Relaxed structures from a DFT study of these cases:
- HfCl4 adsorbed on a full inhibitor layer of hexanethiol (bound by HexSH → C6H13S* + ½ H2; 5.7 per nm²) on bare Ru(0001)
- the reaction [C6H13S]* + HfCl4 → Cl* + [C6H13S]HfCl3 at a full inhibitor layer of hexanethiol (bound by HexSH → C6H13S* + ½ H2; 5.7 per nm²) on bare Ru(0001)
- HfCl4 adsorbed on a full inhibitor layer of hexanethiol (bound by HexSH → C6H13S* + ½ H2; 5.7 per nm²), less one molecule per cell, on bare Ru(0001)
- the reaction [C6H13S]* + HfCl4 → Cl* + [C6H13S]HfCl3* at a full inhibitor layer of hexanethiol (bound by HexSH → C6H13S* + ½ H2; 5.7 per nm²), less one molecule per cell, on bare Ru(0001)
- the reaction HfCl4 → HfCl3* + Cl* at a full inhibitor layer of hexanethiol (bound by HexSH → C6H13S* + ½ H2; 5.7 per nm²), less one molecule per cell, on bare Ru(0001)

They can include metastable forms and reference structures, such as a clean host or a free molecule. Learned potentials proposed many of the starting structures, and made any amorphous part.

A slab (C48H104Ru100S8), relaxed in r2SCAN+rVV10 with the first 50 atoms held:
260
Lattice="13.485 0 0 -6.7425 11.6784 0 0 0 30" pbc="T T F"
Ru 0 1.557 6
Ru 2.697 1.557 6
Ru 5.394 1.557 6
Ru 8.091 1.557 6
Ru 10.788 1.557 6
Ru -1.349 3.893 6
Ru 1.348 3.893 6
Ru 4.045 3.893 6
Ru 6.742 3.893 6
Ru 9.439 3.893 6
Ru -2.697 6.229 6
Ru 0 6.229 6
Ru 2.697 6.229 6
Ru 5.394 6.229 6
Ru 8.091 6.229 6
Ru -4.046 8.564 6
Ru -1.349 8.564 6
Ru 1.348 8.564 6
Ru 4.045 8.564 6
Ru 6.742 8.564 6
Ru -5.394 10.9 6
Ru -2.697 10.9 6
Ru 0 10.9 6
Ru 2.697 10.9 6
Ru 5.394 10.9 6
Ru 1.348 0.779 8.126
Ru 4.045 0.779 8.126
Ru 6.742 0.779 8.126
Ru 9.439 0.779 8.126
Ru 12.136 0.779 8.126
Ru 0 3.114 8.126
Ru 2.697 3.114 8.126
Ru 5.394 3.114 8.126
Ru 8.091 3.114 8.126
Ru 10.788 3.114 8.126
Ru -1.349 5.45 8.126
Ru 1.348 5.45 8.126
Ru 4.045 5.45 8.126
Ru 6.742 5.45 8.126
Ru 9.439 5.45 8.126
Ru -2.697 7.786 8.126
Ru 0 7.786 8.126
Ru 2.697 7.786 8.126
Ru 5.394 7.786 8.126
Ru 8.091 7.786 8.126
Ru -4.046 10.121 8.126
Ru -1.349 10.121 8.126
Ru 1.348 10.121 8.126
Ru 4.045 10.121 8.126
Ru 6.742 10.121 8.126
Ru 0.002 1.574 10.234
Ru 5.401 1.559 10.25
Ru 8.101 1.558 10.228
Ru 4.042 3.891 10.236
Ru 6.742 3.882 10.244
Ru -2.697 6.23 10.218
Ru 2.698 6.224 10.24
Ru 5.385 6.226 10.228
Ru -1.359 8.559 10.241
Ru 1.352 8.556 10.234
Ru 4.048 8.555 10.244
Ru 6.738 8.563 10.242
Ru -5.396 10.911 10.244
Ru -2.703 10.889 10.249
Ru 5.415 10.907 10.244
Ru 2.694 1.556 10.262
Ru 10.786 1.557 10.255
Ru -1.354 3.894 10.263
Ru 1.343 3.885 10.254
Ru 9.451 3.912 10.273
Ru -0.002 6.217 10.26
Ru 8.117 6.217 10.282
Ru -4.048 8.561 10.261
Ru 0.011 10.897 10.252
Ru 2.692 10.904 10.253
Ru 1.339 0.784 12.327
Ru 4.085 0.769 12.304
Ru 6.742 0.757 12.29
Ru 9.473 0.764 12.316
Ru 12.127 0.832 12.328
Ru 0 3.126 12.299
Ru 2.656 3.107 12.343
Ru 5.389 3.112 12.325
Ru 8.109 3.073 12.319
Ru 10.83 3.097 12.302
Ru 1.33 5.42 12.285
Ru 4.043 5.446 12.306
Ru 6.744 5.43 12.29
Ru -2.688 7.82 12.305
Ru 0.018 7.784 12.306
Ru 2.719 7.754 12.321
Ru 5.351 7.75 12.31
Ru 8.085 7.8 12.327
Ru -4.053 10.147 12.345
Ru -1.348 10.104 12.316
Ru 1.354 10.123 12.321
Ru 4.039 10.131 12.292
Ru 6.733 10.07 12.308
Ru -1.281 5.416 12.356
Ru 9.42 5.43 12.583
S -2.497 6.392 14.03
S 1.382 8.475 14.042
S 5.491 0.013 14.093
S 10.838 0.029 14.094
S 4.013 3.934 14.051
S 7.886 4.584 14.07
S 6.591 8.521 14.071
S -5.027 11.244 14.249
H 3.388 1.023 15.272
H 7.048 1.281 15.396
H 9.674 1.603 15.47
C 2.56 0.419 15.644
H 4.616 5.604 15.641
H 1.087 6.701 15.577
H -1.897 8.048 15.584
C 6.225 0.625 15.686
C 10.104 0.623 15.69
C 4.006 4.701 15.743
C -2.466 7.125 15.73
C 1.242 7.772 15.74
H 6.561 10.207 15.736
H -0.682 1.508 15.794
C 7.892 5.085 15.84
H 5.085 9.204 15.788
C 6.176 9.183 15.75
H 2.969 4.997 15.927
H 8.377 6.061 15.863
H 2.55 11.597 15.881
H 1.795 1.09 16.047
H -3.499 7.407 15.957
H 5.439 1.227 16.145
H 6.84 5.223 16.098
H 0.706 10.597 16.132
H 3.338 7.604 16.168
H 0.331 8.198 16.169
H -2.955 10.452 16.26
H 11.707 2.706 16.442
H 9.566 3.856 16.382
H 5.507 3.363 16.466
H -0.849 5.925 16.452
C 2.441 8.037 16.626
H 7.855 8.204 16.642
C -0.059 11.207 16.625
C 12.181 1.74 16.667
H 8.004 3.139 16.74
H 2.619 9.117 16.704
C -3.762 11.066 16.676
C 11.098 0.68 16.834
C 4.54 3.757 16.798
C 8.561 4.084 16.756
C -1.845 6.236 16.784
H 3.868 2.895 16.891
H -2.428 5.317 16.9
H 6.328 7.379 16.912
C 6.794 8.37 16.867
H -4.6 10.379 16.852
H -0.893 10.535 16.858
H 4.812 11.374 16.983
H 1.268 2.901 17.096
H -0.028 3.955 17.606
H 8.079 0.796 17.663
H 4.26 0.672 17.843
H 10.529 0.896 17.751
C 7.225 0.152 17.909
C -0.449 1.878 17.919
C 0.523 3.051 17.886
H 2.049 6.357 17.906
C 3.394 0.018 17.998
C 2.193 7.441 18.009
H -1.166 7.887 17.988
H 0.103 0.943 18.094
H 5.413 5.264 18.068
C -1.748 6.964 18.121
C 4.71 4.423 18.158
C 8.639 4.619 18.183
H 9.195 5.564 18.185
C 6.685 9.05 18.229
H 7.188 10.025 18.19
H 2.584 0.674 18.343
H 6.46 0.819 18.328
H -2.749 7.291 18.435
H 1.244 7.832 18.398
H 3.758 4.863 18.475
H 7.63 4.868 18.534
H 5.635 9.261 18.461
H 1.673 10.165 18.582
H 4.236 7.286 18.687
H -1.11 1.998 18.79
H 10.289 3.382 18.795
H -2.22 10.024 18.762
H 6.161 3.022 18.905
H -0.1 5.848 18.94
C 3.284 7.705 19.035
C 0.9 10.833 18.979
H 8.329 7.943 19.061
H 3.445 8.788 19.13
C -3.024 10.692 19.095
H 8.714 2.711 19.173
C 1.208 3.263 19.229
C 5.204 3.457 19.226
C 9.286 3.648 19.158
H 1.88 4.123 19.213
C -1.119 6.13 19.227
H 0.046 10.194 19.241
H 4.501 2.618 19.305
H -1.672 5.187 19.336
C 7.297 8.203 19.336
H -3.895 10.048 19.268
H 6.759 7.247 19.4
H 1.797 2.389 19.52
H 9.058 0.424 19.972
H 0.469 3.437 20.017
H 5.016 0.302 20.216
C 1.421 11.524 20.233
H 2.763 6.045 20.288
C 2.931 7.123 20.398
H -0.475 7.768 20.449
C -2.618 11.369 20.398
H 6.067 4.948 20.507
H 7.419 0.575 20.573
C 5.378 4.098 20.594
C 9.386 4.199 20.575
H 9.949 5.14 20.559
C -1.079 6.858 20.563
H -5.62 9.808 20.648
H 3.335 0.393 20.695
H 1.972 7.541 20.724
C 7.299 8.871 20.704
H -2.089 7.201 20.819
H 4.419 4.519 20.918
H 8.383 4.459 20.931
H 6.275 9.153 20.97
H 4.958 6.98 21.149
H 2.507 9.841 21.051
H 11.047 2.957 21.206
H 6.856 2.704 21.349
H -1.557 9.689 21.26
C 1.748 10.56 21.363
C 10.039 3.22 21.539
H 0.492 5.667 21.462
C 3.988 7.37 21.463
H 8.91 7.68 21.53
C -2.347 10.392 21.532
H 9.464 2.292 21.601
C 5.892 3.126 21.646
C -0.52 6.007 21.693
H 4.111 8.438 21.657
H 0.862 9.995 21.666
H 5.197 2.293 21.781
C 7.887 7.972 21.782
H -3.24 9.807 21.767
H -1.138 5.119 21.853
H 7.304 7.052 21.885
H 2.127 11.083 22.244
H 3.726 6.891 22.409
H -2.036 10.908 22.443
H 10.116 3.632 22.547
H 6.026 3.611 22.615
H -0.481 6.56 22.633
H 7.909 8.463 22.757

A slab (C48Cl4H104HfRu100S8), relaxed in r2SCAN+rVV10 with the first 50 atoms held:
265
Lattice="13.485 0 0 -6.7425 11.6784 0 0 0 32.5" pbc="T T F"
Ru 0 1.557 6
Ru 2.697 1.557 6
Ru 5.394 1.557 6
Ru 8.091 1.557 6
Ru 10.788 1.557 6
Ru -1.349 3.893 6
Ru 1.348 3.893 6
Ru 4.045 3.893 6
Ru 6.742 3.893 6
Ru 9.439 3.893 6
Ru -2.697 6.229 6
Ru 0 6.229 6
Ru 2.697 6.229 6
Ru 5.394 6.229 6
Ru 8.091 6.229 6
Ru -4.046 8.564 6
Ru -1.349 8.564 6
Ru 1.348 8.564 6
Ru 4.045 8.564 6
Ru 6.742 8.564 6
Ru -5.394 10.9 6
Ru -2.697 10.9 6
Ru 0 10.9 6
Ru 2.697 10.9 6
Ru 5.394 10.9 6
Ru 1.348 0.779 8.126
Ru 4.045 0.779 8.126
Ru 6.742 0.779 8.126
Ru 9.439 0.779 8.126
Ru 12.136 0.779 8.126
Ru 0 3.114 8.126
Ru 2.697 3.114 8.126
Ru 5.394 3.114 8.126
Ru 8.091 3.114 8.126
Ru 10.788 3.114 8.126
Ru -1.349 5.45 8.126
Ru 1.348 5.45 8.126
Ru 4.045 5.45 8.126
Ru 6.742 5.45 8.126
Ru 9.439 5.45 8.126
Ru -2.697 7.786 8.126
Ru 0 7.786 8.126
Ru 2.697 7.786 8.126
Ru 5.394 7.786 8.126
Ru 8.091 7.786 8.126
Ru -4.046 10.121 8.126
Ru -1.349 10.121 8.126
Ru 1.348 10.121 8.126
Ru 4.045 10.121 8.126
Ru 6.742 10.121 8.126
Ru 2.692 1.562 10.239
Ru 5.4 1.556 10.244
Ru 8.104 1.552 10.235
Ru 1.355 3.882 10.229
Ru 4.042 3.895 10.235
Ru 6.75 3.88 10.236
Ru -2.702 6.223 10.245
Ru -0.007 6.229 10.231
Ru 2.707 6.237 10.236
Ru 5.38 6.232 10.212
Ru -1.36 8.564 10.234
Ru 1.352 8.56 10.235
Ru 4.051 8.57 10.248
Ru 6.729 8.57 10.241
Ru -5.416 10.905 10.245
Ru -2.707 10.898 10.24
Ru 0.008 10.892 10.247
Ru 5.413 10.879 10.246
Ru -0.005 1.547 10.255
Ru 10.795 1.561 10.251
Ru -1.359 3.887 10.276
Ru 9.45 3.905 10.278
Ru 8.115 6.231 10.261
Ru -4.067 8.568 10.264
Ru 2.704 10.907 10.262
Ru 1.331 5.443 12.247
Ru 1.358 0.765 12.345
Ru 4.061 0.765 12.299
Ru 6.746 0.766 12.301
Ru 9.476 0.761 12.317
Ru 12.172 0.787 12.299
Ru 0.031 3.141 12.334
Ru 2.707 3.101 12.303
Ru 5.394 3.117 12.313
Ru 8.09 3.079 12.304
Ru 6.754 5.43 12.254
Ru -1.331 5.457 12.296
Ru 4.047 5.467 12.309
Ru 0.025 7.812 12.276
Ru 2.712 7.766 12.319
Ru 5.369 7.755 12.287
Ru 8.095 7.813 12.322
Ru -2.709 7.861 12.318
Ru -4.048 10.1 12.28
Ru -1.386 10.122 12.315
Ru 1.357 10.114 12.312
Ru 4.023 10.159 12.338
Ru 10.826 3.074 12.375
Ru 9.407 5.471 12.541
Ru 6.761 10.09 12.657
S 5.414 0.022 14.04
S 4.006 3.946 14.037
S 7.875 4.549 14.036
S -2.598 6.429 14.062
S 1.352 8.446 14.078
S 6.42 8.31 14.194
Cl 0.428 4.569 14.261
S -5.824 11.404 14.335
S 3.684 11.587 14.315
H -3.71 10.386 14.923
Hf 12.559 1.351 14.97
Cl 10.866 3.131 15.017
H 1.435 11.264 15.002
H 0.32 6.687 15.279
H 4.354 8.595 15.364
C 9.022 0.011 15.543
C -4.53 10.818 15.509
H 8.857 1.09 15.628
H 6.147 4.933 15.56
C 0.773 7.614 15.623
C 7.224 4.886 15.714
C 5.386 8.671 15.711
C 3.618 4.267 15.817
H 2.549 4.488 15.817
H 9.623 5.462 15.788
C -3.219 6.336 15.81
C 5.516 0.191 15.869
H 2.549 0.076 15.965
H 6.28 0.954 16.039
H 7.571 5.891 15.958
H -3.828 7.231 15.962
H -0.017 8.249 16.02
H 5.598 9.712 15.952
H 4.174 5.163 16.1
H 8.155 8.917 16.058
H 4.555 0.58 16.195
H 3.42 2.212 16.232
H 2.694 6.833 16.159
H 0.072 10.216 16.207
H -1.626 9.814 16.313
Cl 0.745 2.461 16.368
H 7.141 2.904 16.52
H -1.339 5.521 16.463
C -5.072 9.859 16.549
C 1.859 7.352 16.64
C -0.887 10.578 16.574
H 5.002 2.859 16.667
C 3.928 3.069 16.681
H 8.667 3.705 16.812
C 7.588 3.871 16.776
H 5.209 6.787 16.755
C -2.149 6.136 16.866
C 5.684 7.764 16.896
H 3.465 10.48 16.88
C 2.527 11.033 16.897
H 6.759 7.575 16.962
H 2.256 8.296 17.024
H 7.497 10.273 16.975
Cl 12.281 0.2 17.11
H 1.747 10.291 17.078
H -1.713 7.094 17.165
H -3.19 9.095 17.288
H 1.056 5.509 17.421
H 10.346 4.448 17.716
C -4.08 9.604 17.675
C 1.295 6.516 17.786
H 9.989 1.142 17.866
H 6.018 4.664 18.012
C 9.29 0.326 18.073
C 3.431 3.227 18.115
H 2.412 3.619 18.09
C 7.068 4.366 18.122
C -2.757 5.413 18.067
H 0.343 6.949 18.11
H -3.741 10.565 18.075
C -0.839 10.808 18.082
H 8.305 0.792 18.186
C 5.226 8.388 18.214
H 4.148 8.581 18.179
H 2.883 1.168 18.266
H 5.696 9.373 18.313
H -0.178 11.656 18.289
H 7.606 5.283 18.394
H 9.861 5.972 18.441
H 8.436 7.832 18.413
H -1.829 11.116 18.428
H 0.609 9.284 18.583
H 4.041 3.962 18.653
H 3.176 5.993 18.678
H -1.058 8.772 18.75
H -0.904 4.635 18.813
C -4.663 8.779 18.811
C 3.429 1.905 18.87
C -0.381 9.619 18.912
H 4.456 1.534 18.971
H 6.661 2.433 18.973
C 2.22 6.429 18.987
C -1.788 5.149 19.206
H 7.958 9.305 19.236
C 7.18 3.359 19.256
H 2.451 7.442 19.342
H 3.979 10.953 19.271
H 8.231 3.086 19.409
H 5.017 6.599 19.416
C 2.946 11.306 19.367
H 6.614 7.304 19.459
C 5.548 7.556 19.45
H -2.835 7.887 19.481
H 2.332 10.405 19.502
H -1.434 6.099 19.627
H 1.403 4.606 19.772
H 10.723 3.363 19.854
C -3.648 8.484 19.905
H 1.759 2.36 20.133
C 1.625 5.616 20.128
C 2.781 1.98 20.245
H -3.197 9.426 20.234
C -2.417 4.301 20.303
H 5.544 4.183 20.372
H 0.662 6.051 20.407
C -0.333 9.957 20.398
H -4.562 11.58 20.351
H 10.217 1.377 20.491
C 9.565 0.504 20.604
C 6.585 3.89 20.555
H 0.361 10.791 20.55
H 8.543 0.895 20.666
H 10.171 4.805 20.685
C 5.199 8.286 20.742
H 4.13 8.532 20.74
H -1.315 10.326 20.712
H 7.107 4.811 20.841
H 8.75 6.832 20.794
H 5.723 9.251 20.754
C 2.745 0.628 20.944
H 3.316 2.707 20.866
H 1.066 8.412 20.993
H 3.755 0.233 21.081
H -0.58 3.467 21.093
H 3.495 5.12 21.102
C -4.243 7.76 21.101
H -0.629 7.949 21.155
C 0.074 8.78 21.269
H 6.131 1.957 21.427
C 2.52 5.547 21.353
C -1.465 3.998 21.452
H 8.493 8.383 21.596
C 6.637 2.889 21.7
H 2.696 6.544 21.766
H -3.479 7.503 21.839
H 2.276 0.691 21.928
H -1.125 4.918 21.935
H 4.202 11.087 21.867
C 3.171 11.446 21.89
H 7.669 2.641 21.958
H 5.033 6.537 22.016
H 6.618 7.295 22.05
C 5.547 7.499 21.998
H 2.523 10.575 22.029
H 2.08 4.93 22.139
H -1.941 3.377 22.214
H 0.101 9.05 22.327
H 6.154 3.281 22.596
H 9.802 0.409 22.767
H 5.267 8.044 22.902

A slab (C48Cl4H104HfRu100S8), relaxed in r2SCAN+rVV10 with the first 50 atoms held:
265
Lattice="13.485 0 0 -6.7425 11.6784 0 0 0 32.5" pbc="T T F"
Ru 0 1.557 6
Ru 2.697 1.557 6
Ru 5.394 1.557 6
Ru 8.091 1.557 6
Ru 10.788 1.557 6
Ru -1.349 3.893 6
Ru 1.348 3.893 6
Ru 4.045 3.893 6
Ru 6.742 3.893 6
Ru 9.439 3.893 6
Ru -2.697 6.229 6
Ru 0 6.229 6
Ru 2.697 6.229 6
Ru 5.394 6.229 6
Ru 8.091 6.229 6
Ru -4.046 8.564 6
Ru -1.349 8.564 6
Ru 1.348 8.564 6
Ru 4.045 8.564 6
Ru 6.742 8.564 6
Ru -5.394 10.9 6
Ru -2.697 10.9 6
Ru 0 10.9 6
Ru 2.697 10.9 6
Ru 5.394 10.9 6
Ru 1.348 0.779 8.126
Ru 4.045 0.779 8.126
Ru 6.742 0.779 8.126
Ru 9.439 0.779 8.126
Ru 12.136 0.779 8.126
Ru 0 3.114 8.126
Ru 2.697 3.114 8.126
Ru 5.394 3.114 8.126
Ru 8.091 3.114 8.126
Ru 10.788 3.114 8.126
Ru -1.349 5.45 8.126
Ru 1.348 5.45 8.126
Ru 4.045 5.45 8.126
Ru 6.742 5.45 8.126
Ru 9.439 5.45 8.126
Ru -2.697 7.786 8.126
Ru 0 7.786 8.126
Ru 2.697 7.786 8.126
Ru 5.394 7.786 8.126
Ru 8.091 7.786 8.126
Ru -4.046 10.121 8.126
Ru -1.349 10.121 8.126
Ru 1.348 10.121 8.126
Ru 4.045 10.121 8.126
Ru 6.742 10.121 8.126
Ru 2.691 1.563 10.235
Ru 5.398 1.555 10.244
Ru 8.105 1.555 10.236
Ru 1.357 3.878 10.232
Ru 4.04 3.894 10.237
Ru 6.747 3.882 10.243
Ru -2.712 6.225 10.247
Ru -0.009 6.234 10.233
Ru 2.711 6.232 10.233
Ru 5.381 6.229 10.217
Ru -1.356 8.563 10.235
Ru 1.353 8.557 10.233
Ru 4.054 8.568 10.239
Ru 6.731 8.567 10.236
Ru -5.416 10.907 10.25
Ru -2.705 10.896 10.236
Ru 0.008 10.891 10.248
Ru 5.411 10.881 10.242
Ru -0.001 1.551 10.259
Ru 10.799 1.561 10.254
Ru -1.366 3.889 10.276
Ru 9.446 3.906 10.276
Ru 8.117 6.222 10.274
Ru -4.066 8.57 10.256
Ru 2.703 10.907 10.257
Ru 1.333 5.446 12.244
Ru 1.364 0.762 12.35
Ru 4.066 0.752 12.289
Ru 6.744 0.774 12.299
Ru 9.472 0.759 12.317
Ru 12.171 0.791 12.295
Ru 0.022 3.146 12.334
Ru 2.702 3.096 12.311
Ru 5.391 3.113 12.318
Ru 8.09 3.084 12.307
Ru 6.744 5.427 12.274
Ru -1.324 5.453 12.289
Ru 4.044 5.458 12.317
Ru -2.709 7.836 12.303
Ru 0.016 7.8 12.29
Ru 2.714 7.776 12.302
Ru 5.352 7.751 12.289
Ru 8.098 7.81 12.32
Ru -4.038 10.103 12.278
Ru -1.394 10.113 12.31
Ru 1.363 10.116 12.305
Ru 4.02 10.161 12.329
Ru 10.82 3.084 12.382
Ru 9.405 5.477 12.585
Ru 6.757 10.116 12.601
S 5.401 0.023 14.032
S 3.972 3.936 14.065
S 7.86 4.53 14.058
S 1.379 8.422 14.061
S 6.495 8.35 14.126
Cl 0.199 4.716 14.216
S -2.728 6.547 14.15
S -5.92 11.416 14.349
S 3.637 11.548 14.316
Hf 12.47 1.418 14.961
Cl 10.787 3.173 14.953
H 1.356 11.257 14.98
H -3.768 10.642 15.125
H 1.834 6.519 15.381
H 4.603 8.925 15.44
H -5.064 9.494 15.446
C -4.778 10.544 15.533
H 8.997 7.319 15.635
C 2.229 11.566 15.554
H 2.419 4.588 15.724
H 6.221 4.883 15.691
C 1.545 7.527 15.672
C 5.655 8.82 15.713
C 5.137 0.438 15.8
H 8.876 0.957 15.763
C 3.501 4.455 15.784
C 7.302 4.773 15.792
C -3.423 7.114 15.774
H -0.546 7.187 15.765
H 4.093 0.739 15.883
H 3.98 5.425 15.941
H 5.764 1.314 15.976
H -2.91 8.061 15.967
H 6.035 9.806 15.986
H 7.711 5.739 16.089
H 2.373 7.999 16.206
Cl 0.722 2.513 16.272
C 0.243 7.535 16.44
H 7.125 2.761 16.537
H -1.861 10.098 16.48
H 3.343 2.507 16.612
H 5.395 6.868 16.595
H -0.212 10.688 16.556
H 9.772 5.182 16.664
H -2.078 5.75 16.725
H -0.013 8.559 16.726
C -1.252 10.976 16.725
H 8.716 3.452 16.773
C 7.649 3.688 16.795
C -3.116 6.078 16.84
C 5.879 7.822 16.829
H 1.73 9.914 16.846
C 2.429 10.756 16.835
H 4.918 3.252 16.879
C 3.841 3.446 16.856
H 6.952 7.611 16.923
H 3.431 10.328 16.855
C -4.932 11.038 16.964
H 2.423 0.25 17.132
H -5.959 11.368 17.125
Cl 11.959 0.48 17.159
H 0.419 5.606 17.398
C 0.281 6.657 17.686
H -5.233 9.082 17.797
H -3.576 9.629 17.909
H 9.493 0.875 17.961
C -4.615 9.965 17.999
H 4.285 8.516 18.112
C 2.235 11.598 18.097
H 7.916 0.158 18.226
C 3.362 3.906 18.231
H 2.3 4.167 18.166
C 7.24 4.181 18.183
H 6.18 4.463 18.172
H -0.701 6.716 18.163
C 5.371 8.369 18.16
C -1.449 11.372 18.182
C -3.327 6.57 18.266
H 5.799 9.367 18.313
H 5.857 0.614 18.378
H 7.784 5.11 18.391
H 2.33 6.776 18.394
H 9.117 6.884 18.416
H -2.723 7.471 18.435
H -2.497 11.627 18.358
H 3.893 4.822 18.526
C 1.322 7.055 18.725
H 1.327 8.147 18.837
H 2.975 1.946 18.998
H -1.574 9.378 19.002
H 0.044 10.05 18.987
H -1.93 5.156 19.09
H 6.898 2.293 19.173
H 9.893 4.627 19.155
C -1.007 10.304 19.171
H 3.839 10.705 19.195
H 4.604 2.521 19.32
C 3.551 2.832 19.294
H 8.53 2.897 19.344
C 7.48 3.21 19.329
C -2.951 5.506 19.29
H 5.157 6.543 19.299
H 6.777 7.207 19.304
C 5.716 7.487 19.352
C -4.879 10.437 19.425
C 2.779 10.933 19.354
H 2.28 9.969 19.526
H -5.927 10.755 19.511
H -4.281 11.333 19.633
H 0.954 5.329 19.943
C 1.031 6.414 20.076
H 8.298 8.486 20.263
H 9.879 1.084 20.406
H 0.043 6.747 20.416
H -3.534 9.042 20.352
C -4.573 9.37 20.468
C 9.379 0.126 20.594
H 6.056 4.164 20.619
C -1.172 10.751 20.617
C 3.122 3.265 20.689
H 2.074 3.581 20.66
C 7.102 3.837 20.666
C -3.041 5.983 20.733
C 5.438 8.175 20.681
H 4.379 8.446 20.733
H 5.99 9.122 20.707
H 6.118 0.013 20.755
H 8.321 0.362 20.752
H 7.694 4.75 20.804
H 3.067 6.417 20.804
H -2.224 10.986 20.805
H 9.421 6.318 20.945
H -2.405 6.868 20.857
H 3.699 4.148 20.987
C 2.075 6.736 21.131
H 2.122 7.813 21.317
H 0.377 9.489 21.449
H 2.68 1.296 21.47
H -1.237 8.783 21.523
H 10.232 4.019 21.619
H -1.591 4.601 21.551
C -0.679 9.718 21.618
C 3.294 2.164 21.725
C -2.625 4.907 21.725
H 4.284 10.966 21.725
H 4.333 1.83 21.774
H 6.692 2.012 21.764
C 3.216 11.165 21.848
C 7.298 2.917 21.862
H 5.269 6.382 21.892
H 6.886 7.083 21.867
C 5.82 7.327 21.885
C -4.805 9.831 21.899
H 8.339 2.602 21.953
H -5.835 10.166 22.044
H 1.861 6.241 22.081
H 2.727 10.211 22.066
H -4.15 10.668 22.155
H -4.611 9.028 22.614
H -0.786 10.067 22.647
H 9.835 0.13 22.722
H 3.001 2.497 22.722
H 7.012 3.409 22.793
H -2.706 5.253 22.757
H 5.611 7.843 22.824
